Relaxed point defects in K2ZnMgAs2 (Ibam)

Each is one defect in a periodic cell, named by the atoms that it adds and removes. Nearby atoms may have rearranged, and its site needn't be the most stable one. Unless it was free, the lattice is the bulk crystal's, which may come from another functional.

One As vacancy (As19K20Mg10Zn10, charge -1, atomic moments summing to 0.9 μB), relaxed in r2SCAN+rVV10:
59
Lattice="-9.3184 7.6962 -3.1314 9.3184 7.6962 3.1314 3.1061 7.6962 -9.3943" pbc="T T T"
Mg -3.253 15.521 -10.974
K 1.709 10.375 -9.386
K -1.534 12.695 -9.402
As -4.689 13.887 -9.369
As 1.491 13.933 -9.4
As -1.522 16.856 -9.374
K 1.503 18.096 -9.388
As 1.531 21.522 -9.402
Zn 3.238 7.757 -8.033
Mg -3.106 15.364 -7.825
Zn -0.006 15.403 -7.807
Mg 3.105 15.398 -7.827
Zn 6.24 15.405 -7.819
As 1.599 9.141 -6.285
As -4.62 9.163 -6.269
K -7.797 10.442 -6.311
K -1.587 10.415 -6.274
K 1.507 12.649 -6.29
K 7.689 12.638 -6.273
As 4.72 13.942 -6.278
As 1.513 16.85 -6.252
As 7.755 16.861 -6.273
K 4.715 18.109 -6.258
K 4.594 10.438 -6.19
K -4.705 12.666 -6.236
As -1.495 13.937 -6.243
Zn 3.108 7.68 -4.766
Zn -3.156 7.703 -4.705
Mg -0.013 7.702 -4.706
Mg -6.353 7.792 -4.689
Mg 3.111 15.368 -4.695
Zn 6.225 15.411 -4.703
Mg 9.34 15.356 -4.706
Zn 0.021 15.36 -4.639
K 1.587 10.394 -3.152
As 1.53 13.859 -3.177
K -1.651 4.999 -3.128
As 1.599 6.246 -3.139
As -4.709 6.321 -3.116
As -1.618 9.141 -3.125
As 4.61 9.153 -3.134
K 7.817 10.411 -3.118
K -4.533 10.479 -3.129
K -1.489 12.672 -3.128
K 4.675 12.688 -3.109
K 10.921 12.679 -3.146
As 7.687 13.932 -3.12
Zn -3.152 7.717 -1.553
Mg -0.006 7.695 -1.571
Zn 3.118 7.7 -1.588
Mg 6.232 7.721 -1.556
Zn 0.138 15.426 -1.363
K 1.63 5.005 -0.006
As 4.615 6.264 -0.01
As 1.613 9.15 -0.003
As 7.861 9.151 0.032
K 4.634 10.414 0.012
K 1.495 12.662 -0.001
Mg 6.256 7.669 1.571

One As vacancy (As19K20Mg10Zn10, charge -3), relaxed in r2SCAN+rVV10:
59
Lattice="-9.3184 7.6962 -3.1314 9.3184 7.6962 3.1314 3.1061 7.6962 -9.3943" pbc="T T T"
Mg -3.336 15.597 -10.987
K 1.815 10.336 -9.387
K -1.519 12.706 -9.407
As 1.492 13.937 -9.401
K 1.481 18.079 -9.372
As -4.637 13.797 -9.285
As -1.532 16.829 -9.349
Zn 3.283 7.843 -8.029
Mg -3.1 15.316 -7.814
Zn -0.005 15.405 -7.785
Mg 3.112 15.398 -7.83
Zn 6.258 15.406 -7.82
As -4.617 9.158 -6.275
K -1.598 10.41 -6.277
K -7.808 10.459 -6.328
K 1.509 12.624 -6.345
K 7.653 12.615 -6.293
As 10.78 13.787 -6.266
As 4.74 13.947 -6.305
As 7.784 16.88 -6.301
K 4.736 18.092 -6.258
As 1.52 9.148 -6.247
K 4.547 10.444 -6.169
K -4.722 12.643 -6.183
As -1.488 13.923 -6.208
As 1.549 16.853 -6.237
Zn 3.114 7.661 -4.801
Zn -3.19 7.703 -4.696
Mg -0.044 7.708 -4.693
Mg -6.413 7.846 -4.689
Mg 3.134 15.34 -4.703
Mg 9.337 15.347 -4.714
Zn 6.227 15.43 -4.706
Zn 0.052 15.322 -4.592
As 1.617 13.758 -3.266
As 4.605 9.139 -3.157
K 1.582 10.367 -3.161
K -1.668 4.995 -3.115
As -4.733 6.332 -3.111
As 1.582 6.255 -3.14
As -1.641 9.141 -3.1
K 7.838 10.396 -3.142
K -4.536 10.493 -3.11
K -1.462 12.687 -3.106
K 4.692 12.684 -3.106
K 10.931 12.697 -3.148
As 7.676 13.925 -3.107
Mg -0.015 7.692 -1.569
Zn 3.122 7.699 -1.604
Mg 6.231 7.735 -1.567
Zn -3.194 7.72 -1.546
Zn 0.223 15.53 -1.334
K 1.653 5.009 -0.017
As 4.624 6.288 -0.01
As 1.61 9.162 -0.015
As 7.828 9.177 -0.036
K 4.635 10.413 -0.005
K 1.452 12.73 -0.004
Mg 6.292 7.68 1.559

One As vacancy (As19K20Mg10Zn10, charge -2, atomic moments summing to 0.4 μB), relaxed in r2SCAN+rVV10:
59
Lattice="-9.3184 7.6962 -3.1314 9.3184 7.6962 3.1314 3.1061 7.6962 -9.3943" pbc="T T T"
Mg -3.335 15.474 -10.913
K 1.799 10.331 -9.382
K -1.518 12.677 -9.387
As 1.483 13.938 -9.406
As -1.553 16.842 -9.354
K 1.486 18.116 -9.382
As -4.638 13.758 -9.239
Zn 3.303 7.856 -7.959
Mg 0.033 7.688 -7.832
Mg -3.109 15.314 -7.791
Zn -0.01 15.392 -7.791
Mg 3.11 15.399 -7.839
Zn 6.256 15.406 -7.828
K -7.803 10.461 -6.356
K 1.511 12.612 -6.351
As -4.633 9.138 -6.282
K -1.606 10.423 -6.266
K 7.721 12.662 -6.281
As 4.753 13.949 -6.309
As 10.896 13.919 -6.269
As 1.522 16.846 -6.266
As 7.765 16.876 -6.287
K 4.718 18.083 -6.26
As 1.54 9.161 -6.229
K 4.572 10.449 -6.164
K -4.722 12.631 -6.166
As -1.476 13.933 -6.212
Zn 3.113 7.659 -4.784
Zn -3.181 7.708 -4.7
Mg -0.04 7.716 -4.69
Mg 3.119 15.326 -4.732
Zn 6.232 15.418 -4.71
Zn 0.043 15.328 -4.604
As 1.604 13.736 -3.298
K 1.581 10.373 -3.15
K 10.931 12.707 -3.152
K -1.674 5.009 -3.124
As -4.743 6.35 -3.107
As 1.575 6.253 -3.134
As 4.596 9.136 -3.148
As -1.655 9.151 -3.104
K -4.601 10.431 -3.123
K 7.818 10.401 -3.136
K -1.466 12.69 -3.107
K 4.695 12.671 -3.123
As 7.684 13.936 -3.117
Mg -0.021 7.703 -1.571
Zn 3.116 7.697 -1.598
Mg 6.229 7.733 -1.563
Mg 2.907 15.441 -1.625
Zn -3.184 7.733 -1.538
Zn 0.24 15.55 -1.412
K 1.633 5.031 -0.018
As 4.634 6.269 -0.003
As 1.608 9.158 -0.012
As 7.827 9.196 -0.037
K 4.621 10.425 -0.004
K 1.469 12.717 -0.001
Mg 6.286 7.707 1.555

One As vacancy (As55K56Mg28Zn28, charge +3), relaxed in r2SCAN+rVV10:
167
Lattice="0 -15.3924 -6.2629 15.5306 7.6962 -3.1314 12.4245 0 12.5257" pbc="T T T"
Mg 12.344 -7.65 -7.824
Zn 15.291 -7.928 -7.532
K 4.827 -12.616 -6.255
K 7.823 -10.395 -6.258
As 10.831 -9.147 -6.272
As 14.062 -6.214 -6.274
K 10.812 -4.935 -6.251
K 13.918 -2.701 -6.253
K 17.058 -4.919 -6.099
Mg 6.214 -7.693 -4.694
Zn 9.316 -7.681 -4.684
Mg 12.409 -7.71 -4.68
Zn 12.41 0 -4.69
Mg 15.523 -0.004 -4.695
Zn 15.518 -7.662 -4.572
Mg 18.641 -7.652 -4.634
As 4.678 -13.893 -3.162
K 7.732 -12.638 -3.117
K 4.631 -10.389 -3.12
K 10.831 -10.42 -3.128
As 1.606 -9.16 -3.131
As 14.042 -9.152 -3.132
As 7.83 -9.148 -3.133
As 4.605 -6.234 -3.132
As 10.833 -6.229 -3.141
As 17.031 -6.218 -3.093
K 7.822 -4.977 -3.13
K 14.003 -4.942 -3.09
K 20.229 -4.933 -3.107
K 10.897 -2.727 -3.13
K 17.116 -2.694 -3.102
As 13.908 -1.459 -3.13
As 7.689 -1.45 -3.125
As 10.919 1.473 -3.129
As 17.134 1.46 -3.136
K 13.936 2.715 -3.135
Zn 3.115 -7.698 -1.561
Mg 6.217 -7.688 -1.561
Zn 9.322 -7.7 -1.559
Mg 12.421 -7.684 -1.556
Zn 6.282 0.041 -1.592
Mg 9.342 -0.001 -1.568
Zn 12.423 0 -1.572
Mg 15.524 -0.001 -1.568
Zn 18.627 0.004 -1.56
Zn 15.533 -7.693 -1.509
Mg 18.635 -7.696 -1.533
Zn 21.736 -7.667 -1.548
As 7.7 -13.927 -0.001
K 10.884 -12.635 -0.029
K 7.797 -10.404 0.003
K 14.008 -10.399 -0.017
As 10.819 -9.156 -0.004
As 17.03 -9.166 0.008
As 4.602 -9.149 0.003
As 7.829 -6.226 -0.004
As 14.036 -6.242 0.012
As 20.243 -6.228 0.004
K 4.618 -4.985 0
K 10.846 -4.971 0.002
K 17.044 -4.947 0.025
K 23.231 -4.926 -0.004
K 1.506 -2.772 -0.001
K 7.735 -2.735 0
K 13.941 -2.727 0.003
K 20.145 -2.707 0.01
As 10.922 -1.467 0
As 17.132 -1.452 0.006
As 4.696 -1.43 0.001
As 7.725 1.465 0.002
As 13.912 1.46 -0.005
As 20.127 1.464 0.004
K 10.895 2.727 -0.004
K 17.115 2.71 -0.006
As 17.031 6.268 -0.016
K 13.942 4.862 0.077
Zn 12.422 0.005 1.55
Mg 6.21 -7.689 1.566
Zn 9.316 -7.687 1.562
Mg 12.42 -7.702 1.57
Zn 15.532 -7.698 1.58
Mg 18.63 -7.693 1.575
Zn 21.704 -7.693 1.574
Mg 24.761 -7.653 1.562
Zn 6.285 0.044 1.591
Mg 9.342 -0.003 1.564
Mg 15.524 0.005 1.559
Zn 18.622 0.004 1.567
Mg 21.733 0.007 1.566
Mg 3.29 -0.164 1.729
K 13.942 -12.627 2.987
As 10.935 -13.912 3.137
K 10.819 -10.398 3.125
K 17.052 -10.399 3.131
As 14.026 -9.17 3.136
As 20.248 -9.156 3.135
As 7.816 -9.148 3.131
As 10.813 -6.24 3.131
As 17.024 -6.237 3.132
As 23.218 -6.202 3.131
K 7.812 -4.986 3.132
K 14.007 -4.971 3.126
K 26.375 -4.986 3.131
K 20.202 -4.948 3.134
K 10.902 -2.743 3.122
K 17.11 -2.73 3.127
K 23.306 -2.704 3.135
As 7.698 -1.451 3.131
As 13.912 -1.461 3.127
As 20.115 -1.452 3.138
As 10.92 1.471 3.125
As 17.126 1.474 3.131
As 23.343 1.457 3.14
K 13.936 2.726 3.131
As 20.239 6.249 3.127
K 4.745 -2.818 3.197
K 20.147 2.71 3.15
K 17.053 4.959 3.15
Zn 12.418 -0.003 4.642
Zn 9.313 -7.703 4.69
Mg 12.412 -7.692 4.695
Zn 15.531 -7.691 4.691
Mg 18.632 -7.693 4.701
Zn 21.708 -7.686 4.704
Zn 6.242 -0.042 4.735
Mg 9.323 0.02 4.688
Mg 15.527 0 4.67
Zn 18.626 0.01 4.673
Mg 21.73 -0.009 4.7
Zn 24.829 0.004 4.7
K 10.83 -4.988 6.245
K 17.046 -4.981 6.245
K 13.934 -2.746 6.234
K 20.15 -2.735 6.249
As 13.91 1.476 6.234
K 14.018 -10.293 6.269
As 10.81 -9.172 6.266
As 17.029 -9.158 6.264
As 14.031 -6.246 6.265
As 20.247 -6.232 6.265
K 7.725 -2.751 6.265
As 10.921 -1.458 6.258
As 17.118 -1.454 6.275
As 23.333 -1.456 6.272
As 20.103 1.457 6.277
As 26.331 1.454 6.264
K 17.117 2.746 6.251
K 23.304 2.709 6.262
K 20.224 4.967 6.265
As 23.241 6.242 6.269
Zn 12.403 0.033 7.71
Mg 12.41 -7.694 7.836
Zn 15.538 -7.68 7.836
Mg 9.292 -0.021 7.811
Mg 15.525 0.04 7.772
Zn 18.658 -0.045 7.787
Mg 21.743 0.013 7.83
K 10.829 -2.846 9.309
K 17.164 -2.815 9.33
K 14.007 -4.989 9.395
As 13.914 -1.428 9.414
As 17.087 1.499 9.437
K 20.149 2.743 9.386
K 23.251 4.967 9.392
As 26.502 6.32 9.396
Zn 12.169 -0.233 10.667
Mg 15.705 -0.165 10.805

One As vacancy (As55K56Mg28Zn28, charge +1), relaxed in r2SCAN+rVV10:
167
Lattice="0 -15.3924 -6.2629 15.5306 7.6962 -3.1314 12.4245 0 12.5257" pbc="T T T"
Zn 15.538 -7.768 -7.863
Mg 12.427 -7.693 -7.83
K 4.778 -12.625 -6.261
K 7.816 -10.404 -6.264
As 10.831 -9.144 -6.264
As 14.099 -6.243 -6.315
K 10.862 -4.959 -6.266
K 13.93 -2.719 -6.259
K 17.057 -4.938 -6.183
Mg 6.224 -7.688 -4.696
Zn 9.329 -7.685 -4.688
Mg 12.444 -7.692 -4.707
Zn 15.537 -7.688 -4.682
Mg 18.64 -7.677 -4.698
Zn 12.411 0.001 -4.688
Mg 15.528 -0.005 -4.696
As 4.668 -13.898 -3.17
K 7.709 -12.656 -3.127
K 4.633 -10.406 -3.125
K 10.847 -10.411 -3.136
As 1.612 -9.159 -3.134
As 7.831 -9.149 -3.13
As 14.046 -9.143 -3.137
As 4.611 -6.231 -3.131
As 10.839 -6.224 -3.143
As 17.035 -6.225 -3.127
K 7.818 -4.962 -3.131
K 14.02 -4.96 -3.14
K 20.228 -4.953 -3.14
K 10.895 -2.723 -3.129
K 17.124 -2.709 -3.123
As 13.916 -1.463 -3.129
As 7.684 -1.443 -3.122
As 10.92 1.465 -3.128
As 17.143 1.451 -3.133
K 13.942 2.715 -3.133
As 14.028 6.208 -3.131
Zn 3.122 -7.698 -1.563
Mg 6.223 -7.688 -1.562
Zn 9.326 -7.693 -1.564
Mg 12.432 -7.685 -1.569
Zn 15.541 -7.681 -1.561
Mg 18.643 -7.683 -1.561
Zn 21.746 -7.674 -1.555
Zn 6.197 0.021 -1.563
Mg 9.316 0.004 -1.563
Zn 12.421 -0.001 -1.565
Mg 15.527 -0.003 -1.563
Zn 18.635 0.003 -1.553
As 7.711 -13.926 0.004
K 10.909 -12.66 0.023
K 7.81 -10.413 0.006
K 14.022 -10.404 -0.014
As 10.825 -9.151 -0.005
As 4.611 -9.149 0.005
As 17.035 -9.148 -0.002
As 7.831 -6.225 -0.002
As 14.041 -6.232 0.002
As 20.255 -6.221 0.003
K 4.624 -4.967 -0.001
K 10.847 -4.965 -0.004
K 17.051 -4.96 0.01
K 23.284 -4.952 0.005
K 1.52 -2.767 0.002
K 7.699 -2.71 0.004
K 13.94 -2.725 0.007
K 20.153 -2.709 0.007
As 10.918 -1.461 0.003
As 17.136 -1.457 0.009
As 4.673 -1.419 0.009
As 7.713 1.467 0.003
As 13.919 1.461 0
As 20.134 1.469 0.004
K 10.903 2.73 0.002
K 17.115 2.724 -0.002
K 14.014 4.951 0.006
As 17.023 6.244 -0.013
Mg 6.218 -7.686 1.568
Zn 9.33 -7.688 1.56
Mg 12.431 -7.695 1.565
Zn 15.538 -7.692 1.57
Mg 18.645 -7.687 1.566
Zn 21.748 -7.685 1.569
Mg 24.845 -7.696 1.569
Mg 3.065 0.006 1.565
Zn 6.205 0.035 1.57
Mg 9.319 0.008 1.568
Zn 12.421 0.004 1.561
Mg 15.524 0.004 1.57
Zn 18.626 0.01 1.574
Mg 21.741 0.005 1.568
K 13.947 -12.643 3.06
K 10.835 -10.417 3.126
K 17.058 -10.407 3.128
As 14.036 -9.161 3.134
As 7.825 -9.147 3.132
As 20.255 -9.146 3.132
As 10.822 -6.233 3.132
As 17.033 -6.23 3.133
As 23.259 -6.223 3.131
K 7.807 -4.969 3.133
K 14.016 -4.966 3.13
K 20.229 -4.961 3.135
K 26.475 -4.992 3.133
K 4.684 -2.728 3.125
K 10.899 -2.726 3.131
K 17.115 -2.722 3.141
K 23.337 -2.715 3.135
As 13.917 -1.459 3.137
As 20.127 -1.454 3.137
As 7.692 -1.443 3.13
As 10.925 1.465 3.137
As 17.133 1.47 3.136
As 23.352 1.46 3.136
K 13.941 2.726 3.138
K 20.15 2.729 3.137
K 17.055 4.974 3.125
As 20.247 6.254 3.121
As 10.981 -13.941 3.186
Zn 9.326 -7.696 4.693
Mg 12.426 -7.694 4.697
Zn 15.54 -7.688 4.691
Mg 18.647 -7.687 4.698
Zn 21.753 -7.681 4.695
Zn 6.212 -0.008 4.694
Mg 9.318 0.009 4.699
Zn 12.419 -0.004 4.695
Mg 15.527 0.004 4.7
Zn 18.631 0.008 4.692
Mg 21.734 0.001 4.702
Zn 24.837 0.003 4.704
K 14.031 -10.367 6.265
As 10.823 -9.165 6.265
As 17.037 -9.152 6.263
As 14.038 -6.237 6.264
As 20.259 -6.228 6.264
K 10.839 -4.975 6.259
K 17.053 -4.966 6.261
K 7.726 -2.724 6.266
K 13.943 -2.726 6.269
K 20.145 -2.722 6.267
As 10.924 -1.457 6.27
As 23.339 -1.458 6.27
As 17.129 -1.449 6.279
As 13.919 1.463 6.263
As 20.117 1.467 6.273
As 26.341 1.456 6.265
K 17.112 2.734 6.277
K 23.323 2.724 6.268
K 20.231 4.977 6.261
As 23.246 6.245 6.264
Mg 12.422 -7.695 7.832
Zn 15.545 -7.684 7.83
Mg 9.325 -0.001 7.838
Zn 12.42 0.004 7.819
Mg 15.525 0.014 7.836
Zn 18.63 -0.003 7.824
Mg 21.733 0.008 7.835
K 14.015 -4.977 9.396
K 10.904 -2.749 9.388
K 17.097 -2.725 9.408
As 13.901 -1.452 9.413
As 17.086 1.488 9.439
K 20.126 2.73 9.403
K 23.261 4.966 9.395
Zn 12.425 -0.064 11.01
Mg 15.482 0.003 10.969

One As vacancy (As55K56Mg28Zn28, atomic moments summing to 0.4 μB), relaxed in r2SCAN+rVV10:
167
Lattice="0 -15.3924 -6.2629 15.5306 7.6962 -3.1314 12.4245 0 12.5257" pbc="T T T"
Zn 15.564 -7.748 -8.08
Mg 12.424 -7.757 -7.844
K 4.843 -12.578 -6.26
K 7.812 -10.397 -6.262
As 14.077 -6.273 -6.346
K 10.851 -4.979 -6.278
K 17.049 -4.971 -6.256
K 13.933 -2.723 -6.259
As 10.803 -9.154 -6.247
Mg 6.22 -7.676 -4.697
Zn 9.323 -7.694 -4.692
Mg 12.438 -7.695 -4.72
Zn 15.534 -7.699 -4.746
Mg 18.638 -7.692 -4.718
Zn 12.41 -0.016 -4.692
Mg 15.528 -0.01 -4.695
K 14.019 -4.979 -3.159
As 4.708 -13.903 -3.139
K 7.742 -12.661 -3.12
K 4.624 -10.408 -3.134
K 10.828 -10.422 -3.132
As 1.611 -9.156 -3.136
As 7.813 -9.15 -3.128
As 14.038 -9.148 -3.145
As 4.607 -6.22 -3.125
As 10.827 -6.23 -3.143
As 17.031 -6.231 -3.146
K 7.804 -4.962 -3.132
K 20.232 -4.964 -3.128
K 10.904 -2.729 -3.127
K 17.123 -2.718 -3.126
As 7.692 -1.46 -3.122
As 13.919 -1.468 -3.127
As 10.918 1.435 -3.126
As 17.141 1.443 -3.13
K 13.922 2.674 -3.128
As 13.875 6.04 -3.137
Zn 3.117 -7.696 -1.566
Mg 6.213 -7.691 -1.563
Zn 9.322 -7.694 -1.571
Mg 12.429 -7.692 -1.578
Zn 15.538 -7.688 -1.582
Mg 18.637 -7.687 -1.575
Zn 21.74 -7.692 -1.566
Zn 6.2 0.015 -1.559
Mg 9.316 -0.014 -1.558
Zn 12.416 -0.014 -1.553
Mg 15.529 -0.011 -1.558
Zn 18.634 -0.006 -1.554
As 17.02 6.273 -0.054
As 7.724 -13.918 0.019
K 10.912 -12.668 0.023
K 7.804 -10.419 0.002
K 14.018 -10.409 -0.013
As 4.606 -9.154 0.004
As 10.82 -9.154 -0.005
As 17.028 -9.148 -0.006
As 7.824 -6.231 -0.002
As 14.035 -6.233 -0.008
As 20.243 -6.227 -0.002
K 4.618 -4.973 0.005
K 10.837 -4.966 -0.007
K 17.048 -4.964 -0.007
K 23.267 -4.971 0.024
K 1.497 -2.763 0.005
K 7.707 -2.713 0.006
K 13.942 -2.731 0.002
K 20.154 -2.723 0.001
As 10.922 -1.475 0.012
As 17.137 -1.465 0.01
As 4.681 -1.418 0.008
As 13.921 1.447 0.008
As 7.732 1.456 0.005
As 20.132 1.462 0.003
K 10.919 2.727 -0.002
K 17.114 2.724 -0.001
K 14.008 4.953 0
Mg 3.062 0.076 1.523
Mg 24.836 -7.76 1.583
Mg 6.214 -7.692 1.567
Zn 9.326 -7.693 1.558
Mg 12.427 -7.691 1.559
Zn 15.533 -7.69 1.561
Mg 18.635 -7.686 1.56
Zn 21.744 -7.688 1.564
Zn 6.198 0.02 1.573
Mg 9.321 -0.002 1.575
Zn 12.421 -0.005 1.572
Mg 15.526 -0.004 1.577
Zn 18.627 0.004 1.576
Mg 21.741 0.002 1.568
K 13.942 -12.661 3.119
K 10.829 -10.416 3.129
K 17.046 -10.405 3.132
As 7.822 -9.151 3.131
As 14.032 -9.151 3.132
As 20.234 -9.142 3.132
As 10.819 -6.231 3.128
As 17.028 -6.219 3.124
As 23.255 -6.245 3.132
K 7.799 -4.968 3.133
K 14.011 -4.959 3.131
K 20.237 -4.967 3.128
K 26.466 -4.99 3.139
K 4.684 -2.709 3.119
K 10.903 -2.725 3.14
K 17.116 -2.723 3.138
K 23.336 -2.724 3.134
As 7.698 -1.45 3.138
As 13.917 -1.461 3.146
As 20.131 -1.458 3.136
As 10.927 1.461 3.139
As 17.135 1.463 3.138
As 23.358 1.455 3.131
K 13.938 2.726 3.136
K 20.152 2.729 3.128
K 17.044 4.979 3.118
As 20.234 6.239 3.122
As 10.969 -13.962 3.228
Zn 9.326 -7.695 4.692
Mg 12.424 -7.688 4.695
Zn 15.538 -7.675 4.686
Mg 18.642 -7.673 4.694
Zn 21.754 -7.687 4.695
Zn 6.209 0.007 4.706
Mg 9.317 0.006 4.71
Zn 12.417 0.004 4.712
Mg 15.524 0.004 4.711
Zn 18.635 0.004 4.704
Mg 21.743 0.001 4.699
Zn 24.842 -0.009 4.703
As 23.216 6.237 6.245
K 14.052 -10.372 6.26
As 10.824 -9.165 6.262
As 17.033 -9.119 6.263
As 14.031 -6.227 6.265
As 20.254 -6.223 6.262
K 10.833 -4.968 6.266
K 17.049 -4.961 6.264
K 7.72 -2.725 6.268
K 13.94 -2.708 6.287
K 20.15 -2.728 6.267
As 17.126 -1.457 6.277
As 23.341 -1.471 6.265
As 10.927 -1.449 6.282
As 26.342 1.444 6.263
As 13.92 1.465 6.277
As 20.141 1.465 6.262
K 17.128 2.733 6.266
K 23.338 2.727 6.279
K 20.214 4.974 6.259
Mg 12.423 -7.695 7.829
Zn 15.539 -7.67 7.834
Zn 18.631 0.009 7.826
Mg 21.732 -0.008 7.834
Mg 9.326 0.001 7.856
Zn 12.419 0.013 7.88
Mg 15.53 0.018 7.858
K 14.007 -4.966 9.409
K 10.898 -2.743 9.395
K 17.101 -2.701 9.416
As 17.14 1.487 9.408
K 20.156 2.719 9.392
K 23.185 4.917 9.396
As 13.903 -1.399 9.467
Mg 15.494 0.097 11.017
Zn 12.42 -0.069 11.207

One As vacancy (As55K56Mg28Zn28, charge +2, atomic moments summing to 0.3 μB), relaxed in r2SCAN+rVV10:
167
Lattice="0 -15.3924 -6.2629 15.5306 7.6962 -3.1314 12.4245 0 12.5257" pbc="T T T"
Mg 12.364 -7.662 -7.822
Zn 15.35 -7.89 -7.6
K 4.789 -12.616 -6.267
K 7.815 -10.4 -6.259
As 10.827 -9.156 -6.269
As 14.062 -6.223 -6.274
K 10.82 -4.941 -6.252
K 13.925 -2.704 -6.256
K 17.06 -4.934 -6.157
Mg 6.216 -7.69 -4.694
Zn 9.319 -7.685 -4.687
Mg 12.415 -7.712 -4.683
Mg 18.645 -7.664 -4.662
Zn 12.411 0.002 -4.691
Mg 15.526 -0.002 -4.697
Zn 15.526 -7.686 -4.612
As 4.691 -13.904 -3.156
K 7.73 -12.647 -3.131
K 4.632 -10.395 -3.122
K 10.828 -10.419 -3.127
As 1.607 -9.156 -3.135
As 14.042 -9.157 -3.132
As 7.828 -9.149 -3.133
As 4.608 -6.23 -3.134
As 10.832 -6.231 -3.14
As 17.024 -6.228 -3.113
K 7.812 -4.971 -3.129
K 14.005 -4.948 -3.099
K 20.225 -4.943 -3.117
K 10.904 -2.724 -3.133
K 17.118 -2.702 -3.116
As 7.693 -1.451 -3.129
As 13.915 -1.457 -3.132
As 10.918 1.472 -3.134
As 17.137 1.459 -3.139
K 13.939 2.713 -3.135
Zn 3.115 -7.693 -1.567
Mg 6.217 -7.686 -1.563
Zn 9.32 -7.695 -1.561
Mg 12.422 -7.687 -1.556
Zn 21.736 -7.673 -1.556
Zn 6.246 0.022 -1.584
Mg 9.331 -0.001 -1.573
Zn 12.42 0.004 -1.573
Mg 15.526 0 -1.569
Zn 18.63 0.005 -1.562
Zn 15.527 -7.696 -1.526
Mg 18.635 -7.695 -1.547
As 7.704 -13.928 -0.003
K 10.897 -12.641 -0.025
K 7.798 -10.405 0.002
K 14.011 -10.404 -0.005
As 10.818 -9.155 -0.004
As 17.031 -9.159 0.006
As 4.604 -9.145 0.002
As 7.827 -6.228 -0.003
As 14.037 -6.24 0.01
As 20.244 -6.231 0.006
K 4.622 -4.981 0
K 10.84 -4.969 0.003
K 17.046 -4.954 0.018
K 23.241 -4.934 0.001
K 1.517 -2.77 -0.003
K 7.73 -2.731 -0.006
K 13.941 -2.723 -0.001
K 20.148 -2.709 0.004
As 10.923 -1.462 -0.006
As 17.134 -1.453 0.002
As 4.693 -1.432 -0.003
As 7.719 1.464 -0.005
As 13.915 1.461 -0.005
As 20.13 1.466 0.001
K 10.897 2.721 -0.006
K 17.117 2.707 -0.006
As 17.028 6.253 -0.018
K 13.955 4.88 0.064
Mg 6.212 -7.688 1.567
Zn 9.319 -7.687 1.563
Mg 12.422 -7.7 1.57
Zn 15.535 -7.697 1.579
Mg 18.631 -7.69 1.574
Zn 21.719 -7.69 1.576
Mg 24.786 -7.659 1.562
Mg 3.176 -0.051 1.623
Zn 6.247 0.029 1.566
Mg 9.331 -0.002 1.559
Zn 12.42 0.003 1.551
Mg 15.526 0.005 1.558
Zn 18.628 0.006 1.567
Mg 21.738 0.005 1.566
K 13.952 -12.634 3.032
As 10.947 -13.913 3.14
K 10.823 -10.401 3.129
K 17.053 -10.4 3.129
As 14.03 -9.165 3.139
As 20.247 -9.15 3.136
As 7.819 -9.147 3.13
As 10.818 -6.237 3.132
As 17.026 -6.232 3.135
As 23.23 -6.203 3.135
K 7.806 -4.98 3.13
K 14.012 -4.968 3.127
K 26.46 -5.014 3.135
K 20.21 -4.95 3.136
K 10.903 -2.735 3.116
K 17.116 -2.725 3.124
K 23.329 -2.712 3.133
As 13.916 -1.459 3.124
As 20.122 -1.453 3.134
As 7.697 -1.45 3.124
As 10.922 1.467 3.124
As 17.129 1.47 3.13
As 23.35 1.459 3.133
K 13.938 2.719 3.132
K 20.151 2.716 3.135
As 20.243 6.245 3.126
K 4.716 -2.767 3.154
K 17.054 4.958 3.154
Zn 9.32 -7.699 4.694
Mg 12.418 -7.693 4.697
Zn 15.533 -7.689 4.694
Mg 18.633 -7.687 4.7
Zn 21.72 -7.688 4.705
Zn 6.221 -0.019 4.705
Mg 9.319 0.014 4.685
Zn 12.423 -0.003 4.657
Mg 15.53 -0.002 4.678
Zn 18.631 0.008 4.683
Mg 21.734 -0.003 4.696
Zn 24.835 0 4.699
K 10.834 -4.983 6.248
K 13.943 -2.743 6.234
As 13.913 1.469 6.245
K 14.026 -10.33 6.269
As 10.819 -9.172 6.267
As 17.032 -9.152 6.265
As 14.033 -6.239 6.263
As 20.248 -6.232 6.264
K 17.048 -4.97 6.255
K 7.723 -2.738 6.26
K 20.15 -2.725 6.253
As 10.927 -1.457 6.26
As 17.124 -1.456 6.271
As 23.338 -1.454 6.269
As 20.113 1.462 6.272
As 26.338 1.454 6.262
K 17.119 2.739 6.254
K 23.314 2.711 6.258
K 20.225 4.97 6.266
As 23.241 6.24 6.269
Zn 12.414 0.019 7.744
Mg 12.416 -7.692 7.831
Zn 15.538 -7.68 7.833
Mg 9.302 -0.015 7.815
Mg 15.535 0.03 7.793
Zn 18.639 -0.015 7.81
Mg 21.739 0.01 7.827
K 10.847 -2.815 9.33
K 14.011 -4.985 9.394
K 17.139 -2.765 9.364
As 13.917 -1.441 9.407
As 17.107 1.489 9.42
K 20.149 2.736 9.387
K 23.251 4.965 9.396
As 26.5 6.296 9.391
Zn 12.246 -0.185 10.73
Mg 15.596 -0.052 10.901
